Relaxed structures from a DFT study of TiCl4 adsorbed on bare C54-TiSi2(001)

They can include metastable forms and reference structures, such as a clean host or a free molecule. Learned potentials proposed many of the starting structures, and made any amorphous part.

A slab (4 Cl, 64 Si and 33 Ti atoms), relaxed in r2SCAN+rVV10 with the first 48 atoms held:
101
Lattice="12.5473 0 0 -1.763 12.492 0 0 0 27" pbc="T T F"
Si 4.962 0.254 5
Ti 2.242 0.781 5
Si 12.07 1.307 5
Si 9.447 1.816 5
Ti 6.727 2.342 5
Si 4.008 2.869 5
Si 1.384 3.377 5
Ti 11.212 3.904 5
Si 8.493 4.43 5
Si 5.869 4.939 5
Ti 3.15 5.465 5
Si 0.43 5.992 5
Si 10.354 6.5 5
Ti 7.635 7.027 5
Si 4.915 7.553 5
Si 2.292 8.062 5
Ti -0.428 8.588 5
Si 9.4 9.115 5
Si 6.776 9.623 5
Ti 4.057 10.15 5
Si 1.337 10.676 5
Si -1.286 11.184 5
Ti 8.542 11.711 5
Si 5.822 12.238 5
Ti 0 0 7.127
Si 9.828 0.527 7.127
Si 7.204 1.035 7.127
Ti 4.485 1.562 7.127
Si 1.765 2.088 7.127
Si 11.689 2.596 7.127
Ti 8.97 3.123 7.127
Si 6.25 3.65 7.127
Si 3.627 4.158 7.127
Ti 0.907 4.684 7.127
Si 10.735 5.211 7.127
Si 8.112 5.719 7.127
Ti 5.392 6.246 7.127
Si 2.673 6.773 7.127
Si 0.049 7.281 7.127
Ti 9.877 7.808 7.127
Si 7.157 8.334 7.127
Si 4.534 8.842 7.127
Ti 1.815 9.369 7.127
Si -0.905 9.896 7.127
Si 9.019 10.404 7.127
Ti 6.299 10.931 7.127
Si 3.58 11.457 7.127
Si 0.956 11.965 7.127
Ti 8.095 9.38 9.234
Si 2.736 10.429 9.241
Si 9.866 11.432 9.247
Si 3.557 0.521 9.254
Si 0.916 1.054 9.297
Ti 10.744 1.559 9.334
Si 8.055 2.057 9.258
Si 5.42 2.556 9.325
Ti 2.7 3.113 9.32
Si -0.022 3.634 9.289
Si 9.886 4.17 9.255
Ti 7.208 4.673 9.313
Si 4.521 5.144 9.254
Si 1.82 5.724 9.318
Ti 11.645 6.258 9.283
Si 8.937 6.834 9.288
Si 6.316 7.327 9.268
Ti 3.596 7.839 9.272
Si 0.884 8.322 9.287
Si 10.821 8.842 9.264
Si 5.362 9.901 9.328
Ti 0.022 10.926 9.289
Si 7.246 11.916 9.29
Ti 4.53 12.481 9.253
Si 4.103 6.415 11.228
Si 11.259 0.073 11.343
Si 3.253 1.679 11.344
Si 6.717 6.14 11.336
Si 3.076 9.282 11.309
Ti 8.548 0.723 11.396
Si 10.196 3.051 11.37
Si 7.641 3.162 11.367
Si -0.399 4.862 11.355
Ti 9.383 5.509 11.371
Si 11.095 7.638 11.362
Si 8.497 8.164 11.44
Si 0.493 9.512 11.391
Ti 10.353 10.155 11.409
Si 7.598 10.564 11.441
Si 4.953 11.236 11.444
Ti 2.233 11.704 11.403
Si -0.474 12.317 11.375
Si 5.831 1.204 11.457
Ti 4.94 3.922 11.493
Si 2.213 4.505 11.451
Ti 1.369 7.003 11.504
Ti 0.43 2.354 11.569
Ti 5.789 8.56 11.551
Ti 3.398 5.758 13.403
Cl 0.469 2.361 13.843
Cl 4.849 7.766 13.845
Cl 4.814 3.96 13.953
Cl 1.427 6.913 13.965

A slab (4 Cl, 64 Si and 33 Ti atoms), relaxed in r2SCAN+rVV10 with the first 48 atoms held:
101
Lattice="12.5473 0 0 -1.763 12.492 0 0 0 27" pbc="T T F"
Si 4.962 0.254 5
Ti 2.242 0.781 5
Si 12.07 1.307 5
Si 9.447 1.816 5
Ti 6.727 2.342 5
Si 4.008 2.869 5
Si 1.384 3.377 5
Ti 11.212 3.904 5
Si 8.493 4.43 5
Si 5.869 4.939 5
Ti 3.15 5.465 5
Si 0.43 5.992 5
Si 10.354 6.5 5
Ti 7.635 7.027 5
Si 4.915 7.553 5
Si 2.292 8.062 5
Ti -0.428 8.588 5
Si 9.4 9.115 5
Si 6.776 9.623 5
Ti 4.057 10.15 5
Si 1.337 10.676 5
Si -1.286 11.184 5
Ti 8.542 11.711 5
Si 5.822 12.238 5
Ti 0 0 7.127
Si 9.828 0.527 7.127
Si 7.204 1.035 7.127
Ti 4.485 1.562 7.127
Si 1.765 2.088 7.127
Si 11.689 2.596 7.127
Ti 8.97 3.123 7.127
Si 6.25 3.65 7.127
Si 3.627 4.158 7.127
Ti 0.907 4.684 7.127
Si 10.735 5.211 7.127
Si 8.112 5.719 7.127
Ti 5.392 6.246 7.127
Si 2.673 6.773 7.127
Si 0.049 7.281 7.127
Ti 9.877 7.808 7.127
Si 7.157 8.334 7.127
Si 4.534 8.842 7.127
Ti 1.815 9.369 7.127
Si -0.905 9.896 7.127
Si 9.019 10.404 7.127
Ti 6.299 10.931 7.127
Si 3.58 11.457 7.127
Si 0.956 11.965 7.127
Ti 11.656 6.254 9.242
Ti 8.097 9.365 9.249
Si 5.385 9.87 9.239
Si 3.569 0.537 9.319
Si 0.898 1.073 9.274
Ti 10.758 1.567 9.335
Si 8.082 2.062 9.265
Si 5.386 2.629 9.258
Ti 2.694 3.123 9.322
Si -0.024 3.679 9.322
Si 9.895 4.184 9.251
Ti 7.199 4.692 9.296
Si 4.482 5.196 9.293
Si 1.83 5.718 9.25
Si 8.935 6.809 9.292
Si 6.314 7.291 9.257
Ti 3.603 7.8 9.303
Si 0.895 8.319 9.254
Si 10.817 8.809 9.292
Si 2.726 10.416 9.289
Ti 0.013 10.928 9.308
Si 9.868 11.437 9.252
Si 7.238 11.927 9.321
Ti 4.536 12.464 9.278
Si 5.784 1.354 11.259
Si 7.681 3.23 11.323
Si 2.131 4.558 11.341
Si 5.022 11.027 11.302
Si -0.507 12.387 11.342
Si 11.218 0.058 11.359
Si 10.227 3.056 11.359
Si -0.468 5.053 11.444
Ti 9.386 5.495 11.396
Si 6.669 6.142 11.358
Si 4.103 6.375 11.396
Ti 1.383 7.015 11.398
Si 11.203 7.484 11.431
Si 8.544 8.14 11.436
Ti 5.809 8.582 11.401
Si 3.075 9.213 11.393
Si 0.515 9.453 11.358
Ti 10.367 10.128 11.398
Ti 8.485 0.75 11.503
Si 3.196 1.75 11.463
Ti 4.966 3.842 11.491
Si 7.634 10.574 11.451
Ti 2.249 11.738 11.506
Ti 0.416 2.361 11.575
Ti 4.844 1.452 13.442
Cl 7.238 0.812 13.827
Cl 0.423 2.384 13.847
Cl 4.927 3.749 13.958
Cl 2.227 11.815 13.968

A slab (4 Cl, 64 Si and 33 Ti atoms), relaxed in r2SCAN+rVV10 with the first 48 atoms held:
101
Lattice="12.5473 0 0 -1.763 12.492 0 0 0 27" pbc="T T F"
Si 4.962 0.254 5
Ti 2.242 0.781 5
Si 12.07 1.307 5
Si 9.447 1.816 5
Ti 6.727 2.342 5
Si 4.008 2.869 5
Si 1.384 3.377 5
Ti 11.212 3.904 5
Si 8.493 4.43 5
Si 5.869 4.939 5
Ti 3.15 5.465 5
Si 0.43 5.992 5
Si 10.354 6.5 5
Ti 7.635 7.027 5
Si 4.915 7.553 5
Si 2.292 8.062 5
Ti -0.428 8.588 5
Si 9.4 9.115 5
Si 6.776 9.623 5
Ti 4.057 10.15 5
Si 1.337 10.676 5
Si -1.286 11.184 5
Ti 8.542 11.711 5
Si 5.822 12.238 5
Ti 0 0 7.127
Si 9.828 0.527 7.127
Si 7.204 1.035 7.127
Ti 4.485 1.562 7.127
Si 1.765 2.088 7.127
Si 11.689 2.596 7.127
Ti 8.97 3.123 7.127
Si 6.25 3.65 7.127
Si 3.627 4.158 7.127
Ti 0.907 4.684 7.127
Si 10.735 5.211 7.127
Si 8.112 5.719 7.127
Ti 5.392 6.246 7.127
Si 2.673 6.773 7.127
Si 0.049 7.281 7.127
Ti 9.877 7.808 7.127
Si 7.157 8.334 7.127
Si 4.534 8.842 7.127
Ti 1.815 9.369 7.127
Si -0.905 9.896 7.127
Si 9.019 10.404 7.127
Ti 6.299 10.931 7.127
Si 3.58 11.457 7.127
Si 0.956 11.965 7.127
Ti 2.687 3.131 9.242
Ti -0.873 6.242 9.249
Si 8.962 6.747 9.239
Ti 6.272 0 9.323
Si 3.554 0.556 9.322
Si 0.926 1.06 9.251
Ti 10.777 1.569 9.296
Si 8.059 2.073 9.293
Si 5.407 2.596 9.251
Si -0.035 3.686 9.292
Si 9.892 4.168 9.257
Ti 7.181 4.677 9.303
Si 4.472 5.196 9.255
Si 1.847 5.686 9.292
Si 6.304 7.293 9.289
Ti 3.59 7.805 9.308
Si 0.899 8.314 9.252
Si 10.816 8.804 9.321
Ti 8.114 9.341 9.277
Si 5.384 9.905 9.319
Si 2.713 10.442 9.274
Ti 0.026 10.936 9.334
Si 9.897 11.431 9.264
Si 7.2 11.998 9.258
Si 11.259 0.107 11.322
Si 5.711 1.436 11.341
Si 8.601 7.904 11.301
Si 3.072 9.264 11.343
Si 7.6 10.722 11.26
Si 3.11 1.929 11.444
Ti 0.417 2.371 11.396
Si 10.248 3.02 11.358
Si 7.681 3.253 11.396
Ti 4.96 3.893 11.399
Si 2.233 4.362 11.43
Si -0.425 5.016 11.436
Ti 9.387 5.46 11.401
Si 6.653 6.089 11.393
Si 4.093 6.331 11.358
Ti 1.398 7.005 11.398
Si 0.486 9.428 11.359
Si -0.505 12.423 11.359
Ti 8.544 0.719 11.491
Si 11.212 7.452 11.45
Ti 5.827 8.614 11.506
Ti 10.301 10.12 11.503
Si 5.012 11.117 11.463
Ti 2.231 11.731 11.575
Ti 6.66 10.82 13.443
Cl 9.059 10.182 13.827
Cl 2.249 11.757 13.846
Cl 8.507 0.625 13.959
Cl 5.81 8.689 13.969

A slab (4 Cl, 64 Si and 33 Ti atoms), relaxed in r2SCAN+rVV10 with the first 48 atoms held:
101
Lattice="12.5473 0 0 -1.763 12.492 0 0 0 27" pbc="T T F"
Si 4.962 0.254 5
Ti 2.242 0.781 5
Si 12.07 1.307 5
Si 9.447 1.816 5
Ti 6.727 2.342 5
Si 4.008 2.869 5
Si 1.384 3.377 5
Ti 11.212 3.904 5
Si 8.493 4.43 5
Si 5.869 4.939 5
Ti 3.15 5.465 5
Si 0.43 5.992 5
Si 10.354 6.5 5
Ti 7.635 7.027 5
Si 4.915 7.553 5
Si 2.292 8.062 5
Ti -0.428 8.588 5
Si 9.4 9.115 5
Si 6.776 9.623 5
Ti 4.057 10.15 5
Si 1.337 10.676 5
Si -1.286 11.184 5
Ti 8.542 11.711 5
Si 5.822 12.238 5
Ti 0 0 7.127
Si 9.828 0.527 7.127
Si 7.204 1.035 7.127
Ti 4.485 1.562 7.127
Si 1.765 2.088 7.127
Si 11.689 2.596 7.127
Ti 8.97 3.123 7.127
Si 6.25 3.65 7.127
Si 3.627 4.158 7.127
Ti 0.907 4.684 7.127
Si 10.735 5.211 7.127
Si 8.112 5.719 7.127
Ti 5.392 6.246 7.127
Si 2.673 6.773 7.127
Si 0.049 7.281 7.127
Ti 9.877 7.808 7.127
Si 7.157 8.334 7.127
Si 4.534 8.842 7.127
Ti 1.815 9.369 7.127
Si -0.905 9.896 7.127
Si 9.019 10.404 7.127
Ti 6.299 10.931 7.127
Si 3.58 11.457 7.127
Si 0.956 11.965 7.127
Ti -0.874 6.257 9.233
Si 6.313 7.305 9.242
Si 0.897 8.308 9.246
Si 3.555 0.511 9.289
Si 0.916 1.047 9.255
Ti 10.785 1.551 9.313
Si 8.098 2.022 9.253
Si 5.397 2.601 9.319
Ti 2.675 3.135 9.284
Si -0.033 3.712 9.288
Si 9.893 4.205 9.268
Ti 7.173 4.716 9.271
Si 4.462 5.2 9.287
Si 1.851 5.718 9.264
Si 8.94 6.777 9.328
Ti 3.6 7.803 9.289
Si 10.824 8.793 9.29
Ti 8.108 9.358 9.253
Si 5.372 9.89 9.255
Si 2.729 10.424 9.297
Ti 0.011 10.928 9.333
Si 9.87 11.426 9.258
Si 7.234 11.926 9.325
Ti 4.515 12.482 9.32
Si 7.681 3.293 11.226
Si 10.293 3.017 11.335
Si 6.655 6.158 11.309
Si 0.524 9.441 11.34
Si 5.065 11.046 11.345
Si 11.215 0.038 11.367
Si 3.177 1.738 11.356
Ti 0.412 2.385 11.371
Si 2.124 4.514 11.363
Si -0.474 5.041 11.441
Si 4.072 6.388 11.392
Ti 1.383 7.032 11.408
Si 11.174 7.439 11.441
Si 8.531 8.112 11.444
Ti 5.811 8.581 11.402
Si 3.102 9.194 11.374
Ti 10.362 10.092 11.395
Si -0.54 12.419 11.368
Ti 8.517 0.8 11.493
Si 5.79 1.382 11.452
Ti 4.946 3.879 11.504
Si 7.645 10.575 11.457
Ti 9.365 5.435 11.553
Ti 2.243 11.722 11.571
Ti 6.977 2.638 13.403
Cl 8.428 4.642 13.848
Cl 2.267 11.717 13.845
Cl 8.391 0.842 13.955
Cl 5.005 3.788 13.966

A slab (4 Cl, 64 Si and 33 Ti atoms), relaxed in r2SCAN+rVV10 with the first 48 atoms held:
101
Lattice="12.5473 0 0 -1.763 12.492 0 0 0 27" pbc="T T F"
Si 4.962 0.254 5
Ti 2.242 0.781 5
Si 12.07 1.307 5
Si 9.447 1.816 5
Ti 6.727 2.342 5
Si 4.008 2.869 5
Si 1.384 3.377 5
Ti 11.212 3.904 5
Si 8.493 4.43 5
Si 5.869 4.939 5
Ti 3.15 5.465 5
Si 0.43 5.992 5
Si 10.354 6.5 5
Ti 7.635 7.027 5
Si 4.915 7.553 5
Si 2.292 8.062 5
Ti -0.428 8.588 5
Si 9.4 9.115 5
Si 6.776 9.623 5
Ti 4.057 10.15 5
Si 1.337 10.676 5
Si -1.286 11.184 5
Ti 8.542 11.711 5
Si 5.822 12.238 5
Ti 0 0 7.127
Si 9.828 0.527 7.127
Si 7.204 1.035 7.127
Ti 4.485 1.562 7.127
Si 1.765 2.088 7.127
Si 11.689 2.596 7.127
Ti 8.97 3.123 7.127
Si 6.25 3.65 7.127
Si 3.627 4.158 7.127
Ti 0.907 4.684 7.127
Si 10.735 5.211 7.127
Si 8.112 5.719 7.127
Ti 5.392 6.246 7.127
Si 2.673 6.773 7.127
Si 0.049 7.281 7.127
Ti 9.877 7.808 7.127
Si 7.157 8.334 7.127
Si 4.534 8.842 7.127
Ti 1.815 9.369 7.127
Si -0.905 9.896 7.127
Si 9.019 10.404 7.127
Ti 6.299 10.931 7.127
Si 3.58 11.457 7.127
Si 0.956 11.965 7.127
Ti 6.276 0.006 9.235
Ti 11.653 6.254 9.242
Si 0.892 8.31 9.248
Ti 8.111 9.36 9.226
Si 3.561 0.517 9.298
Si 0.925 1.046 9.256
Si 8.064 2.043 9.275
Si 5.422 2.564 9.337
Ti 2.69 3.124 9.293
Si -0.035 3.707 9.278
Si 9.87 4.188 9.256
Ti 7.181 4.692 9.344
Si 4.484 5.182 9.298
Si 1.845 5.715 9.258
Si 8.924 6.815 9.286
Si 6.29 7.337 9.282
Ti 3.59 7.8 9.274
Si 10.825 8.801 9.283
Si 5.379 9.87 9.288
Si 2.75 10.419 9.277
Ti 0.019 10.931 9.334
Si 9.876 11.434 9.253
Si 7.229 11.924 9.32
Ti 10.774 1.564 9.352
Si 7.675 3.179 11.35
Si 3.101 9.195 11.326
Si 4.959 11.206 11.284
Si 11.284 0.043 11.378
Si 3.288 1.755 11.371
Ti 0.393 2.39 11.358
Si 10.239 3.089 11.383
Si 2.123 4.506 11.356
Si -0.47 5.047 11.448
Ti 9.356 5.505 11.393
Si 6.669 6.226 11.375
Si 4.097 6.385 11.38
Ti 1.404 7.02 11.397
Si 11.224 7.458 11.445
Si 8.582 8.139 11.419
Si 0.546 9.444 11.362
Ti 10.406 10.117 11.384
Si 7.685 10.565 11.402
Si -0.486 12.454 11.388
Ti 8.562 0.723 11.547
Si 5.903 1.139 11.533
Ti 2.272 11.705 11.549
Ti 4.983 3.863 11.592
Ti 5.789 8.675 11.593
Ti 4.723 11.924 13.541
Cl 5.105 3.833 13.859
Cl 8.453 0.613 14.031
Cl 5.388 9.576 13.983
Cl 2.433 11.721 14.03

A slab (4 Cl, 64 Si and 33 Ti atoms), relaxed in r2SCAN+rVV10 with the first 48 atoms held:
101
Lattice="12.5473 0 0 -1.763 12.492 0 0 0 27" pbc="T T F"
Si 4.96 0.25 5
Ti 2.24 0.78 5
Si 12.07 1.31 5
Si 9.45 1.82 5
Ti 6.73 2.34 5
Si 4.01 2.87 5
Si 1.38 3.38 5
Ti 11.21 3.9 5
Si 8.49 4.43 5
Si 5.87 4.94 5
Ti 3.15 5.46 5
Si 0.43 5.99 5
Si 10.35 6.5 5
Ti 7.64 7.03 5
Si 4.92 7.55 5
Si 2.29 8.06 5
Ti -0.43 8.59 5
Si 9.4 9.12 5
Si 6.78 9.62 5
Ti 4.06 10.15 5
Si 1.34 10.68 5
Si -1.29 11.18 5
Ti 8.54 11.71 5
Si 5.82 12.24 5
Ti 0 0 7.13
Si 9.83 0.53 7.13
Si 7.2 1.03 7.13
Ti 4.49 1.56 7.13
Si 1.76 2.09 7.13
Si 11.69 2.6 7.13
Ti 8.97 3.12 7.13
Si 6.25 3.65 7.13
Si 3.63 4.16 7.13
Ti 0.91 4.68 7.13
Si 10.74 5.21 7.13
Si 8.11 5.72 7.13
Ti 5.39 6.25 7.13
Si 2.67 6.77 7.13
Si 0.05 7.28 7.13
Ti 9.88 7.81 7.13
Si 7.16 8.33 7.13
Si 4.53 8.84 7.13
Ti 1.82 9.37 7.13
Si -0.9 9.9 7.13
Si 9.02 10.4 7.13
Ti 6.3 10.93 7.13
Si 3.58 11.46 7.13
Si 0.96 11.96 7.13
Si 0.914 1.066 9.242
Si 4.473 5.198 9.249
Ti 6.283 0.012 9.297
Si 3.561 0.552 9.318
Ti 10.752 1.559 9.309
Si 8.035 2.101 9.27
Si 5.411 2.603 9.267
Ti 2.695 3.129 9.258
Si -0.019 3.651 9.272
Si 9.905 4.154 9.265
Ti 7.19 4.683 9.28
Si 1.835 5.699 9.326
Ti 11.657 6.229 9.277
Si 8.944 6.772 9.255
Si 6.309 7.283 9.304
Ti 3.6 7.808 9.337
Si 0.925 8.283 9.265
Si 10.787 8.847 9.273
Ti 8.089 9.365 9.313
Si 5.386 9.874 9.278
Si 2.721 10.41 9.327
Ti 0.01 10.954 9.288
Si 9.86 11.452 9.297
Si 7.224 11.961 9.256
Si 4.127 6.335 11.337
Si 11.192 7.632 11.325
Si 0.519 9.552 11.266
Si 5.02 11.082 11.344
Si -0.442 12.42 11.307
Si 11.29 0.166 11.401
Ti 8.513 0.784 11.376
Si 5.746 1.431 11.367
Si 3.161 1.885 11.445
Ti 0.441 2.342 11.413
Si 10.241 2.969 11.383
Si 7.68 3.314 11.394
Ti 4.965 3.918 11.416
Si 2.256 4.382 11.448
Si -0.334 4.841 11.371
Ti 9.426 5.466 11.387
Si 6.716 6.026 11.395
Si 8.625 7.936 11.362
Si 7.617 10.824 11.363
Ti 1.369 7.068 11.512
Si 3.104 9.218 11.47
Ti 10.387 10.135 11.513
Ti 2.256 11.711 11.522
Ti 5.857 8.593 11.573
Ti 1.46 9.478 13.451
Cl 5.735 8.562 13.845
Cl -0.954 10.08 13.834
Cl 1.432 7.181 13.973
Cl 2.263 11.627 13.981

A slab (4 Cl, 64 Si and 33 Ti atoms), relaxed in rev-vdW-DF2 with the first 48 atoms held:
101
Lattice="12.6175 0 0 -1.7729 12.5619 0 0 0 27.1512" pbc="T T F"
Si 4.99 0.255 5.028
Ti 2.255 0.785 5.028
Si 12.138 1.314 5.028
Si 9.5 1.826 5.028
Ti 6.765 2.355 5.028
Si 4.03 2.885 5.028
Si 1.392 3.396 5.028
Ti 11.275 3.926 5.028
Si 8.541 4.455 5.028
Si 5.902 4.967 5.028
Ti 3.168 5.496 5.028
Si 0.432 6.026 5.028
Si 10.412 6.536 5.028
Ti 7.678 7.066 5.028
Si 4.942 7.595 5.028
Si 2.305 8.107 5.028
Ti -0.43 8.636 5.028
Si 9.453 9.166 5.028
Si 6.814 9.677 5.028
Ti 4.08 10.207 5.028
Si 1.344 10.736 5.028
Si -1.293 11.247 5.028
Ti 8.59 11.777 5.028
Si 5.855 12.306 5.028
Ti 0 0 7.167
Si 9.883 0.53 7.167
Si 7.244 1.041 7.167
Ti 4.51 1.571 7.167
Si 1.775 2.1 7.167
Si 11.755 2.611 7.167
Ti 9.02 3.141 7.167
Si 6.285 3.67 7.167
Si 3.647 4.181 7.167
Ti 0.912 4.71 7.167
Si 10.795 5.24 7.167
Si 8.157 5.751 7.167
Ti 5.422 6.281 7.167
Si 2.688 6.811 7.167
Si 0.049 7.322 7.167
Ti 9.932 7.852 7.167
Si 7.197 8.381 7.167
Si 4.559 8.892 7.167
Ti 1.825 9.421 7.167
Si -0.91 9.951 7.167
Si 9.069 10.462 7.167
Ti 6.334 10.992 7.167
Si 3.6 11.521 7.167
Si 0.961 12.032 7.167
Si 0.905 1.066 9.33
Si 8.123 2.093 9.32
Si 5.403 2.649 9.308
Si 9.956 4.188 9.303
Ti 7.236 4.722 9.333
Si 1.831 5.752 9.302
Ti 11.726 6.284 9.304
Si 8.998 6.823 9.324
Si 6.344 7.319 9.314
Ti 3.627 7.846 9.34
Si 0.906 8.375 9.311
Si 10.868 8.863 9.331
Ti 8.139 9.422 9.339
Si 5.425 9.932 9.291
Si 2.735 10.464 9.348
Ti 0.011 10.985 9.346
Si 9.926 11.516 9.306
Si 7.266 12.025 9.349
Ti 4.559 12.537 9.327
Si 3.598 0.538 9.37
Ti 10.821 1.574 9.369
Ti 2.71 3.139 9.376
Si -0.01 3.684 9.368
Si 4.507 5.237 9.353
Si 5.819 1.361 11.32
Si 11.3 0.094 11.429
Si 10.281 3.022 11.426
Si 7.705 3.295 11.391
Si 2.17 4.593 11.411
Ti 9.462 5.501 11.444
Si 6.707 6.145 11.435
Ti 5.865 8.633 11.445
Si 0.517 9.543 11.431
Ti 10.408 10.192 11.435
Si 5.009 11.083 11.375
Si -0.484 12.421 11.412
Si 3.208 1.759 11.532
Ti 4.979 3.872 11.548
Si -0.448 5.016 11.487
Si 4.115 6.465 11.473
Ti 1.371 7.056 11.454
Si 11.257 7.573 11.479
Si 8.651 8.065 11.461
Si 3.099 9.21 11.472
Si 7.613 10.776 11.471
Ti 8.522 0.786 11.55
Ti 0.435 2.359 11.623
Ti 2.272 11.797 11.561
Ti 4.869 1.462 13.507
Cl 7.271 0.826 13.867
Cl 0.488 2.393 13.896
Cl 4.923 3.766 14.014
Cl 2.243 11.888 14.024

A slab (4 Cl, 64 Si and 33 Ti atoms), relaxed in vdW-DF2 with the first 48 atoms held:
101
Lattice="12.8861 0 0 -1.8106 12.8293 0 0 0 27.729" pbc="T T F"
Si 5.096 0.261 5.135
Ti 2.303 0.802 5.135
Si 12.396 1.342 5.135
Si 9.702 1.865 5.135
Ti 6.909 2.405 5.135
Si 4.116 2.946 5.135
Si 1.421 3.468 5.135
Ti 11.515 4.009 5.135
Si 8.722 4.55 5.135
Si 6.028 5.072 5.135
Ti 3.235 5.613 5.135
Si 0.442 6.154 5.135
Si 10.634 6.676 5.135
Ti 7.841 7.217 5.135
Si 5.048 7.757 5.135
Si 2.354 8.28 5.135
Ti -0.44 8.82 5.135
Si 9.654 9.361 5.135
Si 6.959 9.883 5.135
Ti 4.166 10.424 5.135
Si 1.373 10.964 5.135
Si -1.321 11.486 5.135
Ti 8.773 12.027 5.135
Si 5.979 12.568 5.135
Ti 0 0 7.319
Si 10.093 0.541 7.319
Si 7.399 1.063 7.319
Ti 4.606 1.604 7.319
Si 1.813 2.144 7.319
Si 12.005 2.666 7.319
Ti 9.212 3.207 7.319
Si 6.419 3.749 7.319
Si 3.725 4.27 7.319
Ti 0.931 4.811 7.319
Si 11.025 5.352 7.319
Si 8.331 5.873 7.319
Ti 5.538 6.415 7.319
Si 2.745 6.956 7.319
Si 0.05 7.478 7.319
Ti 10.144 8.019 7.319
Si 7.35 8.559 7.319
Si 4.656 9.081 7.319
Ti 1.864 9.622 7.319
Si -0.929 10.163 7.319
Si 9.262 10.685 7.319
Ti 6.469 11.226 7.319
Si 3.677 11.766 7.319
Si 0.982 12.288 7.319
Si 0.935 1.063 9.514
Ti 11.043 1.61 9.516
Si 8.298 2.164 9.494
Si 5.496 2.699 9.491
Ti 2.792 3.196 9.548
Si -0.011 3.737 9.529
Si 10.226 4.204 9.493
Ti 7.409 4.813 9.503
Si 1.857 5.849 9.457
Si 9.343 6.913 9.497
Si 6.39 7.5 9.478
Si 1.031 8.527 9.473
Si 10.934 9.129 9.494
Si 5.541 10.169 9.45
Ti -0.005 11.227 9.512
Si 10.072 11.838 9.494
Si 7.419 12.263 9.533
Ti 4.638 12.805 9.494
Si 3.687 0.555 9.552
Si 4.683 5.365 9.602
Ti -0.894 6.425 9.587
Ti 3.709 8.006 9.553
Ti 8.29 9.629 9.613
Si 2.72 10.672 9.586
Si 7.83 7.093 11.393
Si -0.419 8.949 11.359
Si 5.969 1.415 11.514
Si 4.928 11.219 11.549
Si 7.824 3.38 11.583
Si 2.442 4.812 11.569
Ti 9.805 5.51 11.623
Ti 1.473 7.177 11.642
Ti 5.913 8.843 11.632
Ti 10.507 10.542 11.627
Si -0.438 12.663 11.593
Si 11.647 0.25 11.663
Ti 8.652 0.826 11.702
Si 3.275 1.763 11.72
Si 10.374 2.954 11.687
Si -0.128 4.951 11.685
Si 4.456 6.563 11.736
Si 2.941 9.443 11.714
Ti 0.5 2.377 11.841
Ti 5.028 3.89 11.77
Si 7.463 11.12 11.769
Ti 2.329 12.09 11.782
Si 8.477 9.148 12.544
Si 11.809 6.922 12.559
Ti 4.995 1.444 13.745
Cl 7.392 0.833 14.2
Cl 0.735 2.45 14.155
Cl 5.001 3.785 14.288
Cl 2.2 12.157 14.301

A slab (4 Cl, 64 Si and 33 Ti atoms), relaxed in optB88-vdW with the first 48 atoms held:
101
Lattice="12.6778 0 0 -1.7814 12.6219 0 0 0 27.2808" pbc="T T F"
Si 5.014 0.257 5.052
Ti 2.265 0.789 5.052
Si 12.195 1.321 5.052
Si 9.545 1.835 5.052
Ti 6.797 2.366 5.052
Si 4.05 2.899 5.052
Si 1.398 3.412 5.052
Ti 11.329 3.945 5.052
Si 8.581 4.476 5.052
Si 5.93 4.99 5.052
Ti 3.183 5.522 5.052
Si 0.434 6.054 5.052
Si 10.462 6.568 5.052
Ti 7.714 7.1 5.052
Si 4.966 7.632 5.052
Si 2.316 8.146 5.052
Ti -0.433 8.677 5.052
Si 9.498 9.21 5.052
Si 6.847 9.723 5.052
Ti 4.099 10.256 5.052
Si 1.351 10.787 5.052
Si -1.299 11.3 5.052
Ti 8.631 11.833 5.052
Si 5.883 12.365 5.052
Ti 0 0 7.201
Si 9.93 0.532 7.201
Si 7.279 1.046 7.201
Ti 4.532 1.578 7.201
Si 1.783 2.11 7.201
Si 11.811 2.623 7.201
Ti 9.063 3.156 7.201
Si 6.315 3.688 7.201
Si 3.665 4.201 7.201
Ti 0.916 4.733 7.201
Si 10.847 5.265 7.201
Si 8.196 5.779 7.201
Ti 5.448 6.311 7.201
Si 2.701 6.843 7.201
Si 0.049 7.357 7.201
Ti 9.98 7.889 7.201
Si 7.231 8.421 7.201
Si 4.581 8.934 7.201
Ti 1.834 9.466 7.201
Si -0.914 9.999 7.201
Si 9.113 10.512 7.201
Ti 6.364 11.045 7.201
Si 3.617 11.576 7.201
Si 0.966 12.089 7.201
Si 5.429 2.655 9.343
Si 9.995 4.222 9.342
Si 1.838 5.772 9.34
Ti 11.779 6.32 9.329
Si 6.371 7.358 9.349
Si 0.912 8.414 9.346
Ti 8.178 9.465 9.34
Si 5.449 9.978 9.329
Si 9.976 11.563 9.344
Si 3.613 0.549 9.41
Si 0.899 1.082 9.366
Ti 10.872 1.584 9.43
Si 8.183 2.089 9.356
Ti 2.721 3.156 9.414
Si -0.018 3.716 9.417
Ti 7.277 4.739 9.389
Si 4.539 5.25 9.384
Si 9.036 6.885 9.385
Ti 3.64 7.881 9.405
Si 10.919 8.896 9.384
Si 2.74 10.527 9.379
Ti 0.009 11.043 9.401
Si 7.308 12.051 9.41
Ti 4.589 12.589 9.363
Si 5.842 1.354 11.352
Si 7.76 3.259 11.434
Si 5.06 11.136 11.415
Si 11.346 0.06 11.476
Si 10.323 3.086 11.477
Si 2.16 4.608 11.457
Ti 9.485 5.549 11.482
Si 6.753 6.212 11.48
Si 4.165 6.42 11.506
Ti 1.404 7.089 11.48
Ti 5.86 8.669 11.481
Si 3.083 9.328 11.503
Si 0.507 9.547 11.479
Ti 10.478 10.238 11.481
Si -0.507 12.522 11.454
Ti 8.566 0.759 11.586
Si 3.226 1.78 11.577
Ti 5.024 3.876 11.579
Si -0.468 5.113 11.56
Si 11.32 7.55 11.553
Si 8.635 8.24 11.559
Si 7.694 10.7 11.562
Ti 2.265 11.865 11.594
Ti 0.425 2.384 11.666
Ti 4.907 1.463 13.546
Cl 7.307 0.798 13.92
Cl 0.432 2.425 13.945
Cl 4.983 3.774 14.055
Cl 2.234 11.955 14.067

The free adsorbate (4 Cl and 1 Ti atoms), relaxed in optB88-vdW:
5
pbc="F F F"
Ti 0 0 0
Cl 1.575 -1.182 -0.941
Cl 0.664 2.069 0.199
Cl -0.44 -0.817 1.975
Cl -1.799 -0.071 -1.233
